Relaxed structures: Ta(110) on HfN(001) (rock salt structure)

The metal film is strained to fit the substrate, and the learned potential PET-MAD placed it. DFT then relaxed the substrate's upper half and the film's two nearest planes, with the rest of the film rigid.

The substrate's slab alone (36 Hf and 36 N atoms), relaxed in r2SCAN+rVV10:
72
Lattice="3.1926 6.3852 0 -12.7705 3.1926 0 0 0 27.644" pbc="T T F"
N -4.789 1.596 5.5
N -1.596 1.596 5.5
N -11.174 4.788 5.5
N -7.981 4.788 5.5
N -4.789 4.788 5.5
N -1.596 4.788 5.5
N 1.596 4.788 5.5
N -7.981 7.981 5.5
N -4.789 7.981 5.5
Hf 0 0 5.663
Hf -9.578 3.192 5.663
Hf -6.385 3.192 5.663
Hf -3.192 3.192 5.663
Hf 0 3.192 5.663
Hf -9.578 6.385 5.663
Hf -6.385 6.385 5.663
Hf -3.192 6.385 5.663
Hf 0 6.385 5.663
N 0 0 7.816
Hf -4.789 1.596 7.816
Hf -1.596 1.596 7.816
N -9.578 3.193 7.816
N -6.385 3.193 7.816
N -3.193 3.193 7.816
N 0 3.193 7.816
Hf -11.174 4.789 7.816
Hf -7.982 4.789 7.816
Hf -4.789 4.789 7.816
Hf -1.596 4.789 7.816
Hf 1.596 4.789 7.816
N -9.578 6.385 7.816
N -6.385 6.385 7.816
N -3.193 6.385 7.816
N 0 6.385 7.816
Hf -7.982 7.981 7.816
Hf -4.789 7.981 7.816
Hf 0 0 10.06
N -4.789 1.596 10.102
N -1.596 1.596 10.102
Hf -9.578 3.192 10.06
Hf -6.385 3.192 10.06
Hf -3.193 3.193 10.06
Hf 0 3.193 10.06
N -11.174 4.789 10.102
N -7.982 4.789 10.102
N -4.789 4.789 10.102
N -1.596 4.789 10.102
N 1.596 4.789 10.102
Hf -9.578 6.385 10.06
Hf -6.385 6.385 10.06
Hf -3.193 6.385 10.06
Hf 0 6.385 10.06
N -7.982 7.981 10.102
N -4.789 7.981 10.102
Hf -4.789 1.596 12.24
Hf -1.596 1.596 12.24
Hf -11.174 4.788 12.24
Hf -7.981 4.788 12.24
Hf -4.789 4.789 12.24
Hf -1.596 4.789 12.24
Hf 1.597 4.788 12.24
Hf -7.981 7.981 12.24
Hf -4.789 7.981 12.24
N 0 0 12.391
N -9.578 3.192 12.391
N -6.385 3.192 12.391
N -3.192 3.192 12.391
N 0 3.192 12.391
N -9.578 6.385 12.391
N -6.385 6.385 12.391
N -3.192 6.385 12.391
N 0 6.385 12.391

The strained film alone (48 Ta atoms), relaxed in r2SCAN+rVV10:
48
Lattice="3.1926 6.3852 0 -12.7705 3.1926 0 0 0 27.644" pbc="T T F"
Ta -0.089 1.096 14.777
Ta -3.281 1.894 14.777
Ta -6.474 2.693 14.777
Ta -9.666 3.491 14.777
Ta -1.153 3.757 14.777
Ta -4.345 4.555 14.777
Ta -7.538 5.353 14.777
Ta 0.976 5.619 14.777
Ta -10.731 6.151 14.777
Ta -2.217 6.417 14.777
Ta -5.41 7.216 14.777
Ta -8.602 8.014 14.777
Ta -1.687 1.494 17.015
Ta -4.879 2.292 17.015
Ta -8.072 3.091 17.015
Ta 0.442 3.357 17.015
Ta -11.265 3.889 17.015
Ta -2.751 4.155 17.015
Ta -5.944 4.953 17.015
Ta 2.57 5.219 17.015
Ta -9.136 5.751 17.015
Ta -0.623 6.017 17.015
Ta -3.815 6.815 17.015
Ta -7.008 7.614 17.015
Ta -0.091 1.094 19.329
Ta -3.283 1.893 19.329
Ta -6.476 2.691 19.329
Ta -9.669 3.489 19.329
Ta -1.155 3.755 19.329
Ta -4.348 4.553 19.329
Ta -7.54 5.351 19.329
Ta 0.974 5.617 19.329
Ta -10.733 6.149 19.329
Ta -2.219 6.415 19.329
Ta -5.412 7.214 19.329
Ta -8.604 8.012 19.329
Ta -1.687 1.493 21.66
Ta -4.88 2.292 21.66
Ta -8.072 3.09 21.66
Ta 0.441 3.356 21.66
Ta -11.265 3.888 21.66
Ta -2.751 4.154 21.66
Ta -5.944 4.952 21.66
Ta 2.57 5.218 21.66
Ta -9.137 5.75 21.66
Ta -0.623 6.016 21.66
Ta -3.816 6.814 21.66
Ta -7.008 7.613 21.66
